Relaxed structures: amorphous Al50Sr50 oxide

A learned potential made each cell by melting and quenching, and DFT then relaxed it at 0 K.

A cell of the glass, with its volume free (Al22O55Sr22), relaxed in r2SCAN+rVV10:
99
Lattice="11.4811 0 0 0 11.4811 0 0 0 11.4811" pbc="T T T"
Sr 10.074 4.565 0.168
O 5.749 5.765 0.319
O 3.305 8.338 0.403
O 9.996 0.165 0.813
O 1.494 2.32 0.92
Sr 9.403 9.375 0.875
O 3.273 4.537 1.036
O 7.254 1.383 1.111
Al 7.388 3.082 1.348
Al 4.887 4.882 1.631
Sr 1.356 7.723 1.577
O 1.513 11.089 1.975
O 8.968 3.519 2.055
Sr 4.295 10.156 2.076
Al 2.095 1.224 2.155
O 5.964 3.634 2.19
Sr 7 7.089 2.197
O 3.816 1.139 2.25
O 7.007 9.472 2.271
Sr 8.974 0.892 2.782
O 11.072 9.081 2.921
Sr 1.411 4.124 2.967
O 4.928 5.955 3.038
Al 0.929 10.141 3.317
O 2.36 9.093 3.504
Al 9.218 4.261 3.627
O 1.463 1.857 3.707
O 2.07 6.327 3.674
O 10.855 4.671 3.933
O 8.156 5.661 3.921
Al 6.949 9.77 3.991
Al 3.683 5.8 4.264
O 8.396 2.973 4.546
O 5.403 10.52 4.488
Sr 3.793 1.705 4.594
O 8.242 10.803 4.64
Sr 6.245 4.111 4.679
Al 2.241 7.833 4.688
O 7.205 8.155 4.728
O 3.69 4.135 4.806
O 0.587 10.96 4.849
Al 0.693 1.214 5.17
Al 8.006 6.703 5.348
Sr 10.328 9.09 5.288
O 3.74 7.135 5.411
O 10.641 1.77 5.764
O 1.074 7.958 5.964
Al 9.096 2.5 6.054
Sr 11.286 5.678 6.115
Al 5.063 10.839 6.207
O 9.36 7.097 6.341
O 6.775 5.931 6.352
Al 8.058 11.096 6.372
O 1.853 1.498 6.48
O 5.045 1.079 6.591
Sr 5.572 8.032 6.678
O 7.927 1.353 6.792
O 3.778 9.818 6.759
O 6.591 10.312 7.006
O 9.446 3.89 7.067
O 9.433 10.401 7.108
O 6.056 3.441 7.298
Sr 1.589 10.602 7.293
Al 6.349 1.743 7.621
Sr 3.425 3.45 7.682
Sr 2.828 7.522 7.691
Al 6.239 5.09 7.803
O 1.291 4.69 7.923
Sr 0.055 2.393 8.093
O 4.676 5.718 8.235
O 11.121 8.95 8.567
Al 9.198 4.409 8.704
Al 10.078 10.39 8.717
Sr 9.056 7.614 8.849
O 7.572 5.312 9.036
O 11.081 0.28 9.059
O 10.401 5.673 9.122
O 6.416 1.201 9.263
Al 0.668 5.452 9.366
O 4.641 8.445 9.352
Sr 6.314 10.292 9.521
O 1.468 6.992 9.6
O 2.099 9.713 9.61
O 9.808 3.141 9.709
O 8.749 9.991 9.828
Al 0.757 8.583 9.865
O 3.22 2.977 10.069
Sr 8.649 1.205 10.546
Sr 3.839 6.334 10.503
Al 3.62 9.377 10.492
O 0.958 4.665 10.929
Al 7.234 5.454 10.883
O 4.478 10.78 11.085
O 7.597 3.812 11.265
Sr 0.6 11.433 11.258
Sr 4.971 1.606 11.396
Al 2.261 3.548 11.384
O 0.02 8.815 11.39
O 8.407 6.621 11.456

A cell of the glass, with its volume free (Al22O55Sr22), relaxed in r2SCAN+rVV10:
99
Lattice="11.4885 0 0 0 11.4885 0 0 0 11.4885" pbc="T T T"
O 0.516 9.533 0.247
O 8.181 2.243 0.317
O 5.362 0.932 0.525
Al 9.362 0.944 0.515
Sr 4.55 3.409 0.466
Al 8.219 3.908 0.831
O 2.998 8.136 0.832
O 5.724 7.287 0.887
O 2.637 11.125 1.035
Sr 6.505 9.578 1.207
Al 1.958 9.492 1.281
O 6.61 4.366 1.35
O 8.468 11.177 1.386
Al 4.171 0.344 1.65
O 10.656 1.368 1.663
Sr 10.248 6.251 1.665
O 8.748 8.329 1.805
Al 5.903 5.886 1.959
O 9.307 3.93 2.253
O 3.691 1.892 2.406
O 4.306 5.351 2.482
Sr 1.406 1.21 2.586
Sr 6.888 1.257 2.641
O 5.103 10.812 2.735
Al 10.17 2.537 2.908
O 1.345 9.208 2.869
Sr 2.718 7.087 3.069
Sr 10.429 10.391 3.161
O 0.567 5.881 3.294
O 6.933 6.46 3.271
Al 8.204 7.676 3.328
O 0.169 3.061 3.656
O 9.537 6.697 3.89
Sr 4.085 3.591 3.98
O 9.04 1.842 4.052
O 0.638 0.192 4.503
Al 0.599 4.527 4.464
Sr 8.337 4.58 4.469
Al 11.175 6.859 4.647
O 7.775 8.814 4.594
O 6.081 3.973 4.99
O 4.049 7.951 4.957
O 6.764 0.716 5.085
O 10.787 8.589 5.146
Sr 5.454 10.156 5.084
Sr 1.733 9.738 5.168
O 2.075 4.058 5.312
O 1.408 7.045 5.449
Al 8.464 0.911 5.461
Sr 5.904 6.38 5.479
O 10.88 5.217 5.585
Al 9.144 9.106 5.694
O 9.29 10.861 5.75
Sr 1.678 1.557 6.103
Al 2.994 7.302 6.182
O 3.402 11.329 6.239
Sr 6.11 2.38 6.722
Al 2.684 4.5 6.913
O 7.754 5.465 6.861
O 3.779 5.879 6.898
O 8.593 1.848 6.971
O 9.053 8.243 7.175
O 3.617 3.074 7.312
O 2.554 8.482 7.342
Sr 9.88 3.897 7.415
Sr 0.008 7.526 7.57
O 5.33 9.783 7.744
Al 8.31 6.819 7.837
Al 4.032 10.999 7.843
Sr 10.045 0.006 8.092
O 0.276 1.826 8.132
O 1.429 4.605 8.121
O 4.748 0.943 8.537
O 9.694 6.039 8.643
O 6.908 7.422 8.7
Al 3.945 2.443 8.938
Al 0.933 3.153 9.048
Sr 5.425 5.545 8.978
Al 3.013 8.751 8.993
Al 6.066 8.923 9.095
O 2.848 10.489 9.093
O 11.038 9.335 9.213
O 5.34 3.249 9.624
O 1.808 7.721 9.726
O 4.529 8.201 9.83
O 2.419 2.608 9.913
O 11.222 4.055 10.012
Sr 6.666 0.935 10.148
Al 10.153 5.467 10.203
O 6.949 9.913 10.234
Sr 1.141 0.105 10.382
Al 0.38 8.395 10.428
O 9.91 0.305 10.48
Sr 1.759 5.518 10.519
O 4 5.675 10.901
O 11.092 6.844 10.907
Sr 9.204 9.463 11.044
O 8.895 5.146 11.313
Al 4.269 7.332 11.415

A cell of the glass, with its volume free (Al22O55Sr22), relaxed in r2SCAN+rVV10:
99
Lattice="11.2793 0 0 0 11.2793 0 0 0 11.2793" pbc="T T T"
Sr 7.234 2.658 0.179
Al 0.445 3.311 0.18
Sr 5.564 10.936 0.174
O 4.829 2.06 0.311
O 7.909 5.768 0.32
O 9.996 2.988 0.427
O 9.208 8.254 0.507
O 1.596 2.056 0.597
O 3.035 6.604 0.838
Al 2.222 8.172 0.884
O 10.609 10.565 0.887
Al 3.303 2.11 1.124
Al 7.766 7.406 1.087
O 6.35 8.436 1.293
O 0.55 7.978 1.407
O 0.739 4.534 1.454
Al 10.394 8.997 1.564
Al 2.292 5.282 1.697
O 7.457 0.754 1.925
O 3.264 3.749 1.946
Sr 9.685 4.948 2.013
O 2.928 9.309 1.992
Sr 9.932 1.124 2.076
O 5.505 5.357 2.382
O 3.111 1.008 2.513
O 8.15 6.844 2.764
Sr 4.643 7.543 2.855
Al 4.639 4.024 3.036
Al 3.237 10.645 3.11
Al 7.227 1.791 3.338
O 8.525 3.057 3.298
O 2.282 6.01 3.257
O 9.888 9.013 3.3
Sr 7.027 9.868 3.335
Sr 1.429 2.786 3.423
O 5.78 2.764 3.415
O 4.799 10.293 3.767
Al 9.3 7.437 3.914
O 10.5 6.23 4.093
Sr 1.109 8.007 4.053
Sr 7.082 5.101 4.241
O 11.165 0.908 4.308
O 2.153 10.345 4.508
O 3.924 4.254 4.66
O 6.028 7.768 4.742
O 7.43 0.75 4.769
Al 2.579 5.416 4.849
Al 1.26 0.351 5.287
Sr 4.695 1.756 5.407
O 1.22 4.423 5.442
Sr 9.343 2.228 5.527
O 8.66 7.747 5.531
O 2.207 1.81 5.564
O 3.056 6.873 5.66
Sr 9.753 9.996 5.673
Sr 4.209 9.129 5.853
Al 7.02 7.545 6.139
O 0.208 8.395 6.289
Al 1.493 3.089 6.575
Sr 10.516 6.066 6.598
O 6.695 5.9 6.73
O 8.743 4.077 6.803
O 0.678 11.034 6.88
O 4.481 0.059 7.133
O 5.883 3.168 7.138
O 11.253 2.451 7.162
Sr 4.326 5.418 7.225
O 9.285 0.398 7.311
O 6.608 8.817 7.266
Al 7.169 4.326 7.492
Al 0.856 9.361 7.575
Sr 6.874 0.217 7.675
O 2.538 3.708 7.801
Al 10.9 0.85 7.854
O 2.644 9.273 7.97
Al 3.839 10.593 8.575
O 1.819 6.434 8.738
O 4.497 7.288 8.802
Al 5.937 8.316 8.825
O 9.586 5.96 9.037
O 11.163 9.354 9.012
Sr 9.825 3.402 9.073
Al 2.852 7.821 9.066
Sr 4.407 2.435 9.151
Al 2.139 4.739 9.215
O 7.227 4.46 9.286
O 5.248 9.824 9.342
O 10.868 1.036 9.552
O 3.304 0.4 9.774
Al 8.043 5.976 9.822
O 7.061 7.42 9.763
O 7.241 0.793 9.985
O 0.679 4.2 9.981
O 3.691 4.575 9.962
Sr 9.229 10.528 10.099
Sr 11.165 7.223 10.227
O 2.294 8.633 10.509
Sr 1.256 11.054 10.727
Sr 5.196 5.93 11.091

A cell of the glass, with its volume free (Al22O55Sr22), relaxed in r2SCAN+rVV10:
99
Lattice="11.3534 0 0 0 11.3534 0 0 0 11.3534" pbc="T T T"
O 9.987 1.793 0.207
O 10.644 4.462 0.196
O 0.029 10.747 0.223
Al 3.978 9.16 0.312
O 7.934 5.203 0.38
Sr 8.215 0.144 0.53
O 0.404 7.765 0.497
O 4.209 1.622 0.702
O 4.687 5.131 0.767
Sr 2.623 3.828 0.913
Al 1.754 6.753 0.865
Sr 6.398 3.405 0.977
Sr 1.924 0.446 1.099
O 3.342 7.66 1.113
Sr 8.032 7.97 1.203
Al 0.175 9.351 1.171
Al 9.313 4.75 1.362
O 4.285 10.365 1.574
Al 4.579 6.478 1.828
Al 4.922 0.625 2.027
O 6.598 0.942 2
Al 10.3 1.9 1.973
O 10.001 9.123 1.971
O 5.979 7.412 2.166
O 0.609 2.167 2.405
O 9.197 3.245 2.401
O 1.562 5.903 2.388
O 1.345 9.664 2.558
O 9.329 5.939 2.69
O 9.55 0.551 2.877
O 6.067 3.655 3.281
O 7.857 9.548 3.299
Al 9.483 10.179 3.257
O 3.122 3.827 3.54
Sr 11.08 7.372 3.5
Sr 3.841 8.853 3.48
O 4.303 1.298 3.588
O 3.998 6.396 3.582
Al 2.525 5.462 3.803
Sr 6.921 5.878 3.81
Sr 7.589 1.671 3.925
Al 4.629 3.039 3.966
Al 1.082 10.039 4.285
Sr 10.072 4.285 4.493
O 10.686 9.84 4.5
Sr 1.563 2.365 4.586
Al 7.11 9.334 4.848
O 1.726 0.104 5.041
O 5.411 9.821 5.038
O 1.366 5.411 5.147
O 1.867 8.733 5.204
O 7.882 3.758 5.444
O 7.251 7.702 5.612
O 4.901 3.033 5.741
O 10.307 6.74 5.706
O 8.146 10.469 5.796
Sr 4.186 0.324 5.946
Sr 10.505 0.271 6.147
O 10.99 2.625 6.069
Al 6.573 3.078 6.433
Al 0.436 6.168 6.483
O 6.739 1.338 6.747
Sr 5.194 8.203 6.919
Sr 8.36 5.674 7.024
Al 1.566 8.935 6.963
Sr 9.348 8.636 7.177
Al 7.503 11.192 7.275
O 0.151 9.83 7.478
Al 0.108 3.361 7.595
O 10.992 5.036 7.591
O 1.3 7.266 7.558
O 1.839 3.165 7.848
Sr 4.116 4.255 7.764
O 3.11 9.473 7.774
O 6.677 4.01 7.911
O 6.531 9.934 8.055
O 8.956 0.223 8.176
O 4.796 6.385 8.304
O 2.133 0.511 8.837
O 8.691 6.97 8.907
Sr 8.202 2.425 8.997
O 10.645 2.723 9.036
Al 2.297 2.191 9.233
Al 3.141 10.519 9.216
Sr 2.975 7.302 9.428
Sr 11.099 11.341 9.41
O 3.99 2.557 9.501
O 4.771 11.121 9.743
Al 6.126 9.832 9.778
Sr 10.851 6.261 9.891
Sr 6.517 6.292 10.016
Al 4.957 1.42 10.423
O 5.059 8.528 10.388
O 6.662 1.682 10.534
O 1.362 2.392 10.726
O 2.627 9.679 10.659
Al 11.033 2.945 10.759
O 1.901 5.726 10.829
O 7.468 9.624 10.823

A cell of the glass, with its volume free (Al22O55Sr22), relaxed in r2SCAN+rVV10:
99
Lattice="11.5277 0 0 0 11.5277 0 0 0 11.5277" pbc="T T T"
O 0.136 2.737 0.316
O 4.423 1.925 0.439
O 2.652 4.106 0.426
O 2.069 7.503 0.84
O 5.373 10.824 0.843
O 8.684 4.925 0.955
O 5.926 6.428 1.01
O 9.36 1.286 1.096
Al 1.387 3.31 1.376
O 2.142 10.153 1.726
Al 7.363 5.728 1.765
Sr 3.663 5.821 1.891
Sr 10.221 10.576 2.143
Al 1.832 8.504 2.269
O 7.916 10.307 2.259
Sr 3.702 0.301 2.506
Sr 7.156 0.915 2.522
O 1.953 2.041 2.542
Sr 9.601 3.248 2.662
O 0.959 4.37 2.749
O 7.981 7.066 2.746
Sr 6.24 8.753 2.716
O 0.206 8.392 3.025
O 7.288 4.606 3.23
O 2.9 7.729 3.507
Al 2.178 3.375 3.733
O 3.709 4.163 3.728
Sr 11.096 6.094 3.769
O 5.362 0.95 4.221
Al 7.512 6.126 4.181
O 8.585 1.792 4.287
O 4.523 9.834 4.355
Al 0.149 9.145 4.632
O 10.622 10.497 4.575
O 5.979 6.668 4.775
Al 3.19 8.819 4.875
Sr 6.082 3.157 5.019
O 10.5 3.699 5.088
O 8.951 6.215 5.128
Sr 0.715 0.606 5.196
O 1.703 9.75 5.169
O 1.674 2.894 5.344
Al 5.102 11.184 5.389
Sr 3.773 5.615 5.571
Al 9.205 2.628 5.742
O 11.161 7.865 5.762
O 1.04 5.532 5.886
Sr 8.791 11.021 6.038
Al 0.399 3.887 6.118
O 6.488 10.54 6.247
Al 9.562 7.229 6.33
O 3.488 7.933 6.389
Sr 6.074 8.112 6.612
O 10.134 1.426 6.677
O 7.844 3.135 6.662
O 3.929 11.481 6.671
Al 0.539 6.81 6.97
O 8.523 8.428 6.974
O 4.792 3.675 7.081
Sr 3.015 2.04 7.417
O 10.44 6.232 7.539
O 1.033 0.586 7.573
O 0.286 3.293 7.784
Sr 2.173 10.013 7.834
Al 11.238 1.617 8.026
O 5.146 6.359 7.99
Al 3.317 7.217 8.122
O 1.459 7.59 8.187
O 2.868 5.445 8.312
Al 4.497 4.768 8.399
O 9.502 10.57 8.539
Sr 5.475 10.696 8.495
Al 8.661 9.044 8.637
Sr 7.17 2.977 8.912
Al 9.71 6.316 9.126
O 3.976 8.49 9.137
O 7.092 9.066 9.389
O 9.698 7.977 9.506
O 8.212 5.487 9.571
O 2.742 2.596 9.721
Sr 1.186 4.449 9.749
O 10.893 1.064 9.772
O 0.867 10.155 9.846
Al 10.745 10.754 9.778
O 5.021 4.231 10.011
O 6.435 0.805 10.074
Sr 6.21 6.845 10.114
O 3.778 11.325 10.118
O 9.164 3.046 10.378
O 10.672 5.593 10.421
Sr 1.732 0.704 10.842
Al 3.844 3.229 10.925
Al 9.185 4.694 10.866
Sr 0.137 8.086 10.909
Al 5.044 0.532 11.108
Al 10.188 1.943 11.225
Sr 3.52 9.267 11.312
O 10.174 10.178 11.323
Sr 7.798 10.627 11.296
